Relaxed point defects in Nb2O5BeLi2 (R3m)

Each is one defect in a periodic cell, named by the atoms that it adds and removes. Nearby atoms may have rearranged, and its site needn't be the most stable one. Unless it was free, the lattice is the bulk crystal's, which may come from another functional.

Nb in place of one Li atom (Be12Li23Nb25O60, charge +3, atomic moments summing to 0.9 μB), loosely relaxed in r2SCAN:
120
Lattice="8.6152 4.974 0 0 9.9479 0 0 3.316 12.6947" pbc="T T T"
Nb 1.439 4.146 0.005
Nb 4.307 4.14 0
Nb 2.867 6.631 0.001
Nb 5.726 6.627 0.001
Nb 8.61 6.623 0.005
Nb 1.433 9.113 0
Nb 4.3 9.114 0.001
Nb 7.164 9.121 0.008
Nb 5.738 11.608 0.001
Nb 8.608 11.618 0.001
Nb 7.175 14.089 0.001
O 1.434 2.482 1.307
O 2.87 4.97 1.311
O 5.741 4.974 1.309
O 1.43 7.455 1.309
O 4.303 7.455 1.309
O 7.174 7.456 1.309
O 2.867 9.949 1.308
O 5.74 9.945 1.312
O 8.612 9.947 1.309
O 4.301 12.43 1.308
O 7.178 12.433 1.309
O 8.613 14.918 1.311
Be 1.434 2.483 2.939
Be 2.87 4.969 2.942
Be 5.742 4.97 2.938
Be 1.433 7.457 2.939
Be 4.305 7.456 2.939
Be 7.177 7.457 2.941
Be 2.869 9.945 2.938
Be 5.742 9.943 2.942
Be 8.613 9.944 2.941
Be 4.305 12.43 2.938
Be 7.178 12.432 2.94
Be 8.613 14.919 2.942
O 2.869 3.312 3.464
O 1.433 5.799 3.463
O 4.305 5.799 3.464
O 7.177 5.8 3.464
O 2.869 8.287 3.462
O 5.741 8.286 3.463
O 8.613 8.286 3.462
O 1.433 10.774 3.463
O 4.305 10.773 3.463
O 7.177 10.773 3.464
O 5.741 13.26 3.462
O 8.613 13.261 3.464
Li 0 1.656 4.81
Li 1.436 4.138 4.811
Li 4.311 4.139 4.81
Li 0.001 6.626 4.812
Li 2.874 6.628 4.81
Li 5.746 6.628 4.812
Li 1.437 9.114 4.81
Li 4.305 9.114 4.81
Li 7.18 9.112 4.811
Li 2.871 11.601 4.812
Li 5.742 11.602 4.811
Li 7.178 14.087 4.812
O 1.436 2.478 6.1
O 0.003 4.966 6.1
O 2.873 4.968 6.096
O 5.748 4.961 6.1
O 1.439 7.454 6.1
O 4.311 7.456 6.1
O 7.185 7.456 6.099
O 0.002 9.939 6.098
O 2.874 9.936 6.099
O 5.747 9.942 6.098
O 4.315 12.429 6.1
O 7.182 12.427 6.104
Nb 0.005 3.296 7.439
Nb 1.451 5.789 7.43
Nb 4.316 5.794 7.438
Nb 0.007 8.289 7.434
Nb 2.888 8.286 7.439
Nb 5.748 8.28 7.438
Nb 1.441 10.768 7.438
Nb 4.308 10.77 7.439
Nb 7.177 10.763 7.433
Nb 2.878 13.252 7.438
Nb 5.735 13.262 7.445
Nb 7.181 15.745 7.439
O 0.002 4.922 8.838
O 2.87 4.969 8.791
O 7.184 7.445 8.788
O 1.477 7.475 8.841
O 4.32 7.459 8.786
O 0.002 9.936 8.793
O 2.882 9.943 8.789
O 5.749 9.943 8.792
O 1.439 12.417 8.786
O 4.302 12.431 8.791
O 5.739 14.92 8.791
O 7.154 12.444 8.868
Li 1.523 3.978 10.066
Nb 0.001 6.626 10.08
Li 3.057 6.632 10.066
Li 5.745 6.628 10.072
Li 7.094 8.963 10.07
Li 4.309 9.114 10.072
Li 1.523 9.263 10.07
Li 0 11.599 10.072
Li 2.87 11.598 10.072
Li 5.559 11.599 10.075
Li 4.307 14.087 10.072
Li 7.09 14.246 10.075
O 1.469 5.779 11.263
O 4.314 5.796 11.342
O 2.865 8.284 11.34
O 5.733 8.284 11.345
O 8.613 8.291 11.34
O 7.134 10.748 11.291
O 1.431 10.782 11.344
O 4.294 10.768 11.346
O 2.876 13.255 11.343
O 5.745 13.258 11.342
O 8.613 13.311 11.296
O 7.177 15.759 11.346
Nb 2.88 14.914 12.689

Nb in place of one Li atom (Be12Li23Nb25O60, charge +1, atomic moments summing to 2.7 μB), loosely relaxed in r2SCAN:
120
Lattice="8.6152 4.974 0 0 9.9479 0 0 3.316 12.6947" pbc="T T T"
Nb 0 1.64 0.018
Nb 1.447 4.146 0.018
Nb 4.308 4.136 0.006
Nb -0.001 6.647 0.016
Nb 2.87 6.63 0.006
Nb 5.726 6.618 0.016
Nb 1.439 9.114 0.006
Nb 4.308 9.109 0.005
Nb 7.168 9.12 0.017
Nb 2.89 11.591 0.016
Nb 5.747 11.602 0.006
Nb 7.177 14.087 0.006
O 1.441 2.478 1.325
O 0.001 4.973 1.325
O 2.874 4.97 1.326
O 5.739 4.964 1.325
O 1.438 7.462 1.325
O 4.302 7.453 1.326
O 7.176 7.453 1.324
O 0.001 9.94 1.326
O 2.878 9.937 1.325
O 5.742 9.943 1.326
O 4.315 12.427 1.326
O 7.179 12.436 1.326
Be 1.437 2.482 2.942
Be 0 4.97 2.943
Be 2.872 4.969 2.943
Be 5.743 4.968 2.942
Be 1.436 7.458 2.943
Be 4.306 7.455 2.943
Be 7.178 7.456 2.942
Be 0 9.943 2.942
Be 2.872 9.942 2.942
Be 5.743 9.943 2.942
Be 4.31 12.429 2.942
Be 7.179 12.431 2.943
O -0.001 3.312 3.469
O 2.871 3.312 3.47
O 1.435 5.799 3.471
O 4.306 5.798 3.471
O 7.178 5.798 3.469
O -0.001 8.286 3.472
O 2.871 8.286 3.472
O 5.742 8.286 3.47
O 1.435 10.772 3.47
O 4.307 10.772 3.471
O 7.178 10.773 3.471
O 5.743 13.26 3.473
Li 1.437 4.142 4.825
Li 4.306 4.142 4.821
Li 0 6.627 4.828
Li 2.871 6.625 4.826
Li 5.743 6.627 4.823
Li 8.614 6.626 4.82
Li 1.433 9.115 4.825
Li 4.308 9.117 4.821
Li 7.177 9.115 4.824
Li 2.87 11.602 4.823
Li 5.742 11.6 4.825
Li 7.181 14.088 4.825
O 1.434 2.476 6.071
O 2.868 4.97 6.075
O 5.735 4.973 6.072
O 7.178 7.449 6.072
O 1.435 7.456 6.081
O 4.312 7.459 6.072
O 2.876 9.946 6.073
O 5.745 9.944 6.074
O 8.614 9.943 6.08
O 4.3 12.434 6.072
O 7.177 12.431 6.081
O 8.614 14.914 6.073
Nb 0 3.286 7.416
Nb 1.445 5.792 7.427
Nb 4.306 5.801 7.427
Nb 2.893 8.295 7.417
Nb 5.745 8.281 7.425
Nb 1.439 10.771 7.426
Nb 4.307 10.776 7.426
Nb 7.169 10.766 7.426
Nb 2.868 13.256 7.426
Nb 5.722 13.27 7.417
Nb 8.614 13.27 7.425
Nb 7.176 15.744 7.426
O 2.863 4.973 8.786
O 7.178 7.444 8.78
O 1.517 7.507 8.78
O 4.316 7.462 8.782
O 8.611 9.845 8.78
O 2.881 9.949 8.78
O 5.748 9.947 8.785
O 1.434 12.418 8.781
O 4.296 12.437 8.782
O 7.096 12.477 8.779
O 5.731 14.922 8.782
O 8.614 14.909 8.785
Nb 0 6.627 10.049
Li 1.493 4.028 10.069
Li 2.996 6.632 10.069
Li 5.743 6.626 10.069
Li 7.122 9.003 10.068
Li 4.31 9.115 10.069
Li 1.502 9.219 10.068
Li 0 11.598 10.069
Li 2.872 11.6 10.069
Li 5.619 11.605 10.068
Li 4.305 14.089 10.069
Li 7.113 14.194 10.068
O 0.001 3.318 11.342
O 4.315 5.792 11.343
O 2.865 8.28 11.343
O 5.736 8.28 11.344
O 1.436 10.78 11.344
O 4.301 10.766 11.343
O 2.881 13.255 11.343
O 5.751 13.254 11.342
O 7.181 15.753 11.343
O 1.5 5.761 11.354
O 0.002 8.359 11.354
O 7.116 10.733 11.353

Nb in place of one Li atom (Be12Li23Nb25O60, charge -3, atomic moments summing to 1 μB), loosely relaxed in r2SCAN:
120
Lattice="8.6152 4.974 0 0 9.9479 0 0 3.316 12.6947" pbc="T T T"
Nb 4.308 4.126 0.002
Nb 7.176 4.158 0.004
Nb 2.864 6.618 0.005
Nb 1.435 9.138 0.005
Nb 4.306 9.103 0.002
Nb 5.75 11.594 0.003
O 1.428 2.486 1.304
O 0.001 4.974 1.318
O 2.883 4.959 1.339
O 5.731 4.962 1.336
O 4.309 7.441 1.331
O 1.44 7.457 1.339
O 7.196 7.462 1.3
O 0 9.938 1.328
O 2.886 9.934 1.339
O 5.736 9.934 1.338
O 4.31 12.414 1.334
O 7.179 12.428 1.343
Be 1.435 2.486 2.908
Be 0.001 4.958 2.926
Be 2.88 4.954 2.941
Be 5.746 4.969 2.933
Be 1.433 7.447 2.945
Be 4.303 7.443 2.937
Be 7.184 7.46 2.906
Be 2.87 9.942 2.935
Be 5.737 9.928 2.941
Be 0.001 9.956 2.902
Be 4.314 12.416 2.938
Be 7.182 12.42 2.947
O 0.001 3.314 3.461
O 2.877 3.3 3.458
O 1.435 5.787 3.481
O 4.312 5.793 3.466
O 7.177 5.802 3.459
O 0 8.272 3.488
O 2.865 8.28 3.476
O 5.739 8.274 3.455
O 1.439 10.775 3.462
O 4.303 10.766 3.469
O 7.179 10.761 3.484
O 5.75 13.254 3.475
Li -0.001 1.672 4.822
Li 4.324 4.128 4.843
Li 5.743 6.633 4.831
Li 1.425 9.099 4.843
Li 4.291 9.103 4.844
Li 2.871 11.609 4.833
Li 7.188 14.075 4.841
Li 1.463 4.186 4.906
Li -0.001 6.61 4.924
Li 2.844 6.571 4.902
Li 7.151 9.159 4.905
Li 5.769 11.545 4.901
O 1.43 2.486 6.037
O 2.951 4.917 6.008
O 5.751 4.962 6.042
O 4.286 7.445 6.038
O 7.186 7.458 6.039
O 5.666 9.894 6.006
O 0 9.953 6.032
O 4.325 12.419 6.045
O 1.426 7.437 6.123
O 2.864 9.932 6.051
O 7.179 12.42 6.119
O 8.611 10.008 6.2
Nb 4.29 5.795 7.408
Nb 2.881 8.283 7.43
Nb 5.737 8.283 7.409
Nb 8.613 8.266 7.436
Nb 1.44 10.78 7.407
Nb 4.324 10.767 7.408
Nb 2.87 13.261 7.41
Nb 5.731 13.267 7.431
Nb 8.612 13.316 7.446
Nb 7.174 15.754 7.405
Nb 7.229 10.824 7.636
Nb 1.368 5.848 7.654
O 2.892 4.959 8.811
O 7.151 7.407 8.776
O 4.312 7.457 8.791
O 5.72 9.936 8.811
O 2.894 9.964 8.767
O 1.46 12.382 8.779
O 4.3 12.433 8.786
O 5.723 14.936 8.775
O 8.613 14.963 8.789
O 1.508 7.658 8.878
O 7.108 12.613 8.866
O 8.607 9.61 8.978
Nb 0.004 6.529 9.961
Li 1.511 3.998 10.07
Li 3.018 6.647 10.079
Li 5.741 6.614 10.055
Li 7.1 8.971 10.07
Li 4.309 9.121 10.061
Li 1.486 9.227 10.072
Li 2.874 11.592 10.055
Li 5.598 11.62 10.079
Li 4.305 14.097 10.059
Li 7.13 14.198 10.069
Li 8.613 16.594 10.061
O 1.651 5.817 11.2
O 6.967 10.789 11.202
O -0.001 3.319 11.317
O 4.353 5.782 11.324
O 0 8.346 11.274
O 2.897 8.296 11.32
O 5.722 8.263 11.321
O 1.443 10.787 11.326
O 4.265 10.758 11.328
O 2.894 13.237 11.317
O 5.722 13.269 11.318
O 7.175 15.757 11.319
Nb 0.005 5.103 12.536
Nb 1.457 7.467 12.669
Nb 5.744 9.929 12.682
Nb 7.157 12.443 12.667
Nb 2.874 14.899 12.681
Nb 8.612 14.945 12.688

Nb in place of one Be atom (Be11Li24Nb25O60, charge +1, atomic moments summing to 1.9 μB), loosely relaxed in r2SCAN:
120
Lattice="8.6152 4.974 0 0 9.9479 0 0 3.316 12.6947" pbc="T T T"
O 0.002 9.946 1.233
O 1.441 2.494 1.299
O 0.001 4.969 1.294
O 2.873 4.974 1.283
O 5.734 4.973 1.299
O 1.44 7.452 1.299
O 4.304 7.461 1.294
O 7.176 7.469 1.3
O 2.881 9.947 1.299
O 5.744 9.946 1.283
O 4.313 12.435 1.296
O 7.176 12.425 1.298
Be 1.549 2.583 2.906
Be 0 4.931 2.905
Be 2.872 4.974 2.899
Be 5.605 5.022 2.906
Be 1.462 7.315 2.906
Be 4.272 7.481 2.906
Be 7.068 7.556 2.907
Be 5.743 9.947 2.899
Be 3.011 9.997 2.906
Be 7.153 12.288 2.905
Be 4.345 12.455 2.907
Nb 0.002 9.946 3.263
O 2.925 3.37 3.447
O 1.455 5.73 3.446
O 4.236 5.824 3.447
O 5.688 8.341 3.447
O 7.158 10.703 3.446
O 4.38 10.797 3.446
O -0.001 3.3 3.46
O 6.873 5.98 3.511
O -0.001 7.933 3.512
O 2.855 8.299 3.459
O 1.744 10.955 3.512
O 5.758 13.273 3.46
Li 7.149 9.177 4.85
Li 4.241 4.141 4.85
Li 1.466 4.203 4.85
Li 0 6.563 4.869
Li 2.907 6.575 4.851
Li 5.684 6.665 4.868
Li 4.373 9.116 4.851
Li 5.708 11.55 4.851
Li 2.931 11.639 4.869
Li 8.614 6.973 4.973
Li 1.734 8.947 4.974
Li 6.882 13.922 4.973
O 0 9.948 5.951
O 1.448 2.518 6.09
O 0 4.971 6.1
O 2.871 4.973 6.106
O 5.709 4.968 6.092
O 1.457 7.434 6.09
O 4.305 7.463 6.099
O 7.166 7.493 6.09
O 2.905 9.943 6.092
O 5.744 9.947 6.106
O 4.31 12.436 6.099
O 7.158 12.408 6.09
Nb 0.001 8.289 7.407
Nb 1.433 10.777 7.407
Nb 7.181 15.753 7.406
Nb 0.001 3.32 7.459
Nb 1.436 5.805 7.458
Nb 4.308 5.804 7.458
Nb 2.878 8.283 7.459
Nb 5.745 8.286 7.458
Nb 4.308 10.777 7.458
Nb 7.18 10.779 7.458
Nb 2.87 13.261 7.458
Nb 5.737 13.256 7.459
O -0.001 9.947 8.747
O 0 4.978 8.804
O 2.872 4.973 8.803
O 7.184 7.447 8.786
O 1.426 7.473 8.786
O 4.311 7.459 8.806
O 5.743 9.948 8.803
O 2.856 9.95 8.785
O 1.43 12.42 8.787
O 4.303 12.432 8.806
O 7.188 12.447 8.786
O 5.758 14.923 8.785
Li 1.435 4.146 10.073
Li 0 6.646 10.063
Li 2.873 6.631 10.076
Li 5.75 6.623 10.063
Li 1.432 9.121 10.056
Li 4.309 9.116 10.075
Li 7.181 9.12 10.073
Li 0 11.6 10.053
Li 2.866 11.597 10.063
Li 5.742 11.605 10.075
Li 4.306 14.089 10.075
Li 7.183 14.095 10.056
O 0.001 3.315 11.303
O 1.439 5.806 11.311
O 4.308 5.8 11.311
O 0.001 8.292 11.31
O 2.873 8.289 11.31
O 5.741 8.289 11.311
O 1.436 10.772 11.307
O 4.309 10.774 11.313
O 7.177 10.78 11.309
O 2.875 13.264 11.31
O 5.744 13.263 11.31
O 7.18 15.746 11.309
Nb 2.875 4.976 12.666
Nb 1.436 7.463 12.661
Nb 4.306 7.455 12.661
Nb 7.172 7.457 12.652
Nb 0.002 9.945 12.664
Nb 2.87 9.948 12.661
Nb 5.746 9.949 12.666
Nb 8.613 9.957 12.652
Nb 1.445 12.428 12.651
Nb 4.307 12.433 12.661
Nb 7.18 12.435 12.661
Nb 5.74 14.922 12.661

Nb in place of one Be atom (Be11Li24Nb25O60, charge +3), loosely relaxed in r2SCAN:
120
Lattice="8.6152 4.974 0 0 9.9479 0 0 3.316 12.6947" pbc="T T T"
O 1.428 2.485 1.306
O 0 4.98 1.296
O 2.873 4.973 1.291
O 5.749 4.966 1.305
O 1.44 7.467 1.307
O 4.312 7.457 1.296
O 7.188 7.459 1.306
O -0.001 9.948 1.264
O 2.867 9.94 1.306
O 5.744 9.948 1.291
O 4.303 12.431 1.297
O 7.177 12.442 1.306
Be 1.485 2.704 2.881
Be 5.527 4.903 2.877
Be 0.001 5.001 2.898
Be 2.871 4.973 2.901
Be 1.602 7.306 2.879
Be 4.335 7.444 2.899
Be 7.132 7.683 2.878
Be 3.094 9.876 2.876
Be 5.744 9.948 2.902
Be 7.01 12.28 2.878
Be 4.283 12.42 2.899
Nb 0.004 9.946 3.146
O -0.001 3.339 3.446
O 2.882 3.349 3.445
O 1.46 5.778 3.444
O 4.277 5.795 3.444
O 2.889 8.281 3.445
O 5.734 8.32 3.444
O 4.34 10.768 3.444
O 7.154 10.752 3.445
O 5.725 13.253 3.445
O 7.028 5.891 3.534
O 0.002 8.107 3.533
O 1.588 10.877 3.533
Li 4.228 4.13 4.901
Li 1.462 4.217 4.901
Li 2.921 6.569 4.902
Li 5.687 6.664 4.899
Li 4.387 9.105 4.902
Li 7.154 9.192 4.901
Li 5.694 11.544 4.902
Li 8.614 11.541 4.9
Li 2.928 11.638 4.9
Li 8.614 6.974 5.025
Li 1.739 8.942 5.025
Li 6.878 13.921 5.024
O 0 9.948 5.915
O 1.452 2.518 6.081
O 0 4.975 6.094
O 2.871 4.973 6.105
O 5.707 4.972 6.081
O 1.454 7.431 6.082
O 4.307 7.46 6.095
O 7.162 7.493 6.081
O 2.907 9.946 6.081
O 5.744 9.948 6.105
O 4.307 12.434 6.095
O 7.16 12.406 6.081
Nb 0 8.293 7.406
Nb 1.435 10.774 7.406
Nb 7.18 15.749 7.406
Nb 0 3.324 7.46
Nb 1.436 5.805 7.461
Nb 4.309 5.801 7.461
Nb 2.879 8.285 7.461
Nb 5.744 8.288 7.461
Nb 4.306 10.774 7.461
Nb 7.18 10.779 7.461
Nb 2.871 13.261 7.461
Nb 5.737 13.259 7.46
O -0.001 9.948 8.745
O 0 4.98 8.804
O 2.872 4.973 8.803
O 7.184 7.446 8.783
O 1.425 7.475 8.785
O 4.311 7.457 8.805
O 2.856 9.949 8.785
O 5.743 9.948 8.803
O 1.43 12.419 8.784
O 4.304 12.431 8.805
O 7.188 12.449 8.785
O 5.758 14.923 8.784
Li 1.435 4.145 10.048
Li 5.744 6.62 10.041
Li 0 6.654 10.041
Li 1.43 9.122 10.037
Li 7.18 9.119 10.048
Li 0 11.598 10.028
Li 2.871 11.594 10.041
Li 7.185 14.096 10.037
Li 2.872 6.632 10.058
Li 4.308 9.116 10.057
Li 5.743 11.606 10.057
Li 4.307 14.09 10.057
O 0.001 3.315 11.301
O 1.44 5.809 11.312
O 4.305 5.799 11.321
O 0 8.296 11.32
O 2.872 8.289 11.321
O 5.738 8.288 11.312
O 1.439 10.769 11.309
O 4.312 10.772 11.322
O 7.177 10.783 11.311
O 2.878 13.262 11.312
O 5.744 13.264 11.321
O 7.177 15.743 11.309
Nb 0 4.998 12.633
Nb 7.16 7.447 12.632
Nb 1.457 12.42 12.633
Nb 2.872 4.974 12.666
Nb 1.436 7.466 12.661
Nb 4.303 7.456 12.661
Nb 0.001 9.949 12.665
Nb 2.875 9.945 12.661
Nb 5.746 9.948 12.666
Nb 4.312 12.431 12.661
Nb 7.179 12.439 12.661
Nb 5.738 14.92 12.661

Nb in place of one Be atom (Be11Li24Nb25O60, charge -1), loosely relaxed in r2SCAN:
120
Lattice="8.6152 4.974 0 0 9.9479 0 0 3.316 12.6947" pbc="T T T"
Nb 2.851 1.654 0.013
Nb 1.454 4.089 0.037
Nb 5.761 6.627 0.013
Nb 7.156 9.064 0.035
O 0.004 9.873 1.113
O 2.912 4.979 1.324
O 5.771 4.959 1.302
O 1.421 7.418 1.284
O 4.26 7.459 1.322
O 2.848 9.934 1.302
O 8.613 9.922 1.34
O 5.703 9.953 1.327
O 4.358 12.435 1.321
O 7.193 12.397 1.285
O 1.783 2.702 1.597
O 6.833 7.673 1.592
Nb 0.001 1.75 2.03
Be 5.718 5.039 2.909
Be 1.348 7.441 2.921
Be 4.134 7.526 2.944
Be 2.901 10.005 2.909
Be 7.266 12.418 2.922
Be 4.491 12.502 2.944
Be 2.921 5.049 2.955
Be 8.606 9.934 2.954
Be 5.693 10.025 2.956
Be 2.063 2.55 3.084
Be 6.589 7.551 3.095
O 1.468 5.761 3.476
O 4.259 5.89 3.472
O 6.927 6.03 3.497
O 0 8.034 3.546
O 2.786 8.34 3.459
O 8.583 8.38 3.533
O 7.14 10.744 3.476
O 4.355 10.866 3.473
O 1.693 10.999 3.498
O 5.831 13.318 3.461
O 3.143 3.455 3.615
O 5.476 8.43 3.614
Li 1.282 9.167 4.609
Li 7.333 14.144 4.608
Li -0.001 6.628 4.846
Li 2.802 6.655 4.848
Li 8.611 6.734 4.809
Li 5.813 11.631 4.849
Li 1.428 4.218 4.861
Li 4.369 4.158 4.885
Li 5.604 6.574 4.924
Li 4.247 9.13 4.885
Li 7.178 9.197 4.867
Li 3.013 11.543 4.929
O 0 9.946 6.044
O 1.445 2.492 6.082
O 2.866 4.973 6.111
O 5.726 4.968 6.096
O 1.438 7.438 6.107
O 4.287 7.448 6.106
O 7.167 7.466 6.085
O 2.888 9.941 6.096
O 5.746 9.948 6.112
O 8.614 9.945 6.108
O 4.327 12.422 6.107
O 7.175 12.411 6.107
Nb 0 3.3 7.445
Nb 5.74 8.278 7.448
Nb 1.436 10.768 7.42
Nb 2.874 13.251 7.447
Nb 8.614 13.256 7.425
Nb 7.179 15.74 7.421
Nb 1.433 5.792 7.466
Nb 4.3 5.792 7.463
Nb 2.865 8.28 7.451
Nb 4.314 10.765 7.463
Nb 7.182 10.767 7.467
Nb 5.752 13.254 7.451
O 2.873 4.953 8.805
O 7.169 7.434 8.773
O 1.426 7.465 8.794
O 4.303 7.452 8.804
O -0.001 9.933 8.766
O 2.863 9.939 8.792
O 5.74 9.928 8.806
O 8.614 9.926 8.807
O 1.444 12.408 8.773
O 4.31 12.426 8.803
O 7.187 12.439 8.795
O 5.749 14.913 8.792
Li 1.485 4.066 10.033
Li 7.13 9.04 10.032
Li 0 11.467 10.02
Li 2.886 6.614 10.092
Li 5.734 6.59 10.069
Li 1.453 9.058 10.089
Li 4.316 9.093 10.097
Li 2.883 11.562 10.07
Li 5.729 11.589 10.092
Li 8.614 11.63 10.064
Li 7.161 14.033 10.089
Li 4.3 14.067 10.098
O 0.002 3.012 11.126
O 1.516 5.851 11.249
O 7.1 10.824 11.248
O 4.307 5.779 11.343
O 2.88 8.253 11.346
O 5.718 8.253 11.293
O 1.455 10.659 11.298
O 4.307 10.749 11.339
O 2.9 13.229 11.294
O 5.734 13.229 11.341
O 7.159 15.637 11.298
O 8.614 13.18 11.362
Nb 8.613 9.755 12.287
Nb 1.448 12.358 12.59
Nb 7.17 17.334 12.59
Nb 4.326 7.444 12.685
Nb 2.881 9.909 12.682
Nb 4.292 12.416 12.683
Nb 8.612 14.847 12.674
Nb 5.735 14.883 12.682

Nb in place of one Be atom (Be11Li24Nb25O60, charge +2, atomic moments summing to 0.9 μB), loosely relaxed in r2SCAN:
120
Lattice="8.6152 4.974 0 0 9.9479 0 0 3.316 12.6947" pbc="T T T"
O 1.436 2.486 1.307
O 0.001 4.972 1.295
O 2.872 4.971 1.287
O 5.736 4.97 1.299
O 1.444 7.455 1.301
O 4.309 7.459 1.294
O 7.179 7.47 1.299
O 2.878 9.943 1.302
O 5.745 9.949 1.287
O 4.311 12.435 1.297
O 7.181 12.433 1.306
O 8.594 14.927 1.268
Be 1.523 2.611 2.897
Be 0.007 4.964 2.901
Be 2.863 4.97 2.898
Be 5.547 4.962 2.885
Be 1.523 7.325 2.895
Be 4.292 7.471 2.9
Be 7.094 7.639 2.885
Be 3.024 9.945 2.897
Be 5.74 9.957 2.898
Be 7.109 12.291 2.894
Be 4.317 12.433 2.902
Nb 8.543 14.947 3.243
O 2.901 3.347 3.449
O 1.456 5.75 3.446
O 4.249 5.805 3.446
O 5.711 8.342 3.446
O 7.165 10.735 3.448
O 4.359 10.788 3.447
O 6.916 5.966 3.477
O 0.049 8.028 3.518
O 2.883 8.283 3.453
O 8.612 8.279 3.454
O 1.674 10.869 3.526
O 5.757 13.275 3.453
Li 4.227 4.131 4.876
Li 1.47 4.216 4.872
Li 0.01 6.57 4.88
Li 2.918 6.569 4.868
Li 5.674 6.673 4.882
Li 4.385 9.111 4.868
Li 7.151 9.194 4.875
Li 5.698 11.54 4.874
Li 2.926 11.627 4.88
Li 0.019 2.031 5.001
Li 1.761 8.936 4.983
Li 6.861 13.892 5.005
O 8.61 14.924 5.906
O 1.456 2.52 6.085
O 0.002 4.971 6.097
O 2.873 4.971 6.106
O 5.709 4.97 6.081
O 1.459 7.432 6.084
O 4.306 7.461 6.096
O 7.166 7.492 6.081
O 2.91 9.942 6.086
O 5.745 9.947 6.106
O 4.311 12.434 6.097
O 7.161 12.401 6.084
Nb 0.001 8.291 7.402
Nb 1.436 10.775 7.402
Nb 7.181 15.748 7.401
Nb 0.003 3.321 7.46
Nb 1.439 5.805 7.46
Nb 4.31 5.802 7.459
Nb 2.88 8.282 7.459
Nb 5.745 8.286 7.459
Nb 4.309 10.775 7.46
Nb 7.181 10.778 7.46
Nb 2.872 13.259 7.461
Nb 5.74 13.257 7.459
O 0.001 9.948 8.739
O 0.002 4.979 8.804
O 2.873 4.972 8.803
O 7.186 7.444 8.782
O 1.426 7.475 8.783
O 4.312 7.457 8.804
O 2.856 9.948 8.783
O 5.745 9.947 8.802
O 1.431 12.417 8.784
O 4.305 12.431 8.806
O 7.191 12.448 8.784
O 5.76 14.923 8.782
Li 1.431 9.12 10.048
Li 0.002 11.599 10.046
Li 7.186 14.096 10.047
Li 1.435 4.144 10.068
Li 0.001 6.649 10.056
Li 2.874 6.629 10.07
Li 5.75 6.621 10.055
Li 4.309 9.115 10.069
Li 7.181 9.12 10.066
Li 2.865 11.595 10.058
Li 5.742 11.605 10.069
Li 4.307 14.09 10.071
O 0.001 3.314 11.309
O 1.439 5.804 11.315
O 4.306 5.799 11.318
O 0.002 8.294 11.316
O 2.871 8.288 11.315
O 5.741 8.289 11.312
O 1.437 10.775 11.314
O 4.309 10.775 11.317
O 7.179 10.78 11.312
O 2.872 13.261 11.317
O 5.744 13.265 11.314
O 7.181 15.745 11.311
Nb 0.002 4.987 12.65
Nb 7.168 7.451 12.647
Nb 2.872 4.974 12.669
Nb 1.438 7.46 12.664
Nb 4.304 7.458 12.66
Nb 0.001 9.949 12.666
Nb 2.875 9.945 12.662
Nb 5.743 9.949 12.663
Nb 1.444 12.429 12.657
Nb 4.311 12.433 12.663
Nb 7.177 12.438 12.66
Nb 5.744 14.921 12.663
